Computed properties of Fr2MnI6 (Fm-3m)

This crystal was built from Fr2MnCl6 (Fm-3m; itself a constructed crystal) by replacing Cl by I.

The geometry is from r2SCAN (our DFT code, 500 eV cutoff) under symmetry constraints. Values from the hybrid HSE06 (our DFT code), PBEsol (our DFT code) and the hybrid HISS (our DFT code) follow a separate relaxation.

Computing times, on virtual CPUs of a shared AMD EPYC server
Method | k-points | One run
r2SCAN (our DFT code) | 5×5×5 | 67 s on 2 CPUs
r2SCAN (VASP) | 5×5×5 | not given
PBEsol (our DFT code) | 5×5×5 | 66 s on 1 CPU
LAK (VASP) | 5×5×5 | not given
MGGAC (VASP) | 5×5×5 | not given
HSE06 (our DFT code) | 2×2×2 | 73 s on 2 CPUs
HISS (our DFT code) | 2×2×2 | 78 s on 2 CPUs
One run is the wall time to compute the 9-atom cell from scratch, at fixed geometry with those k-points, plus any analysis of its bands, orbitals and charges, which differs between methods. Semilocal runs correct the energies, forces and stresses of HSE06 (our DFT code) and HISS (our DFT code) for a coarse k-mesh, and a single run's time leaves them out.

Spin-orbit coupling is left out of the properties listed below, though the crystal holds I. The formation energy's elemental references include the I2 molecule and antiferromagnetic fcc Mn. HISS is a doubly range-separated hybrid on PBE, with exact exchange only at middle range. The HSE06 k-mesh is coarse, which can put its gap about 0.1 eV off. Bulk Fr2MnI6 was computed with parallel spins. At its relaxed geometry under PBEsol, the lower of two antiparallel starts ends within 15 meV per magnetic atom, so the true order is left open.

data_Fr2MnI6
_symmetry_space_group_name_H-M 'Fm-3m'
_symmetry_Int_Tables_number 225
_cell_length_a 11.64
_cell_length_b 11.64
_cell_length_c 11.64
_cell_angle_alpha 90
_cell_angle_beta 90
_cell_angle_gamma 90
loop_
_atom_site_label
_atom_site_fract_x
_atom_site_fract_y
_atom_site_fract_z
I1 0 0 0.2349
Mn1 0 0 0
Fr1 0.25 0.25 0.25

Mn has 6 I at 2.73 Å.

Property | r2SCAN | HSE06 | PBEsol | HISS
Band gap (eV) | 0.00 | 0.30 | 0.00 | 0.35
Formation energy (eV/atom) | −1.220 | −1.049 | −1.049 | n/a
Spin moment per atom (μB) | 0.33 | 0.33 | 0.34 | 0.33
Volume per atom (Å³) | 43.80 | 46.09 | 40.19 | 45.10
Bulk modulus (GPa) | n/a | n/a | 10 | n/a
Harmonic-mean electron mass (m_e) | n/a | 0.392 | n/a | 0.331

It has no band gap in r2SCAN.

At 0 K, r2SCAN finds no imaginary vibration at the zone centre.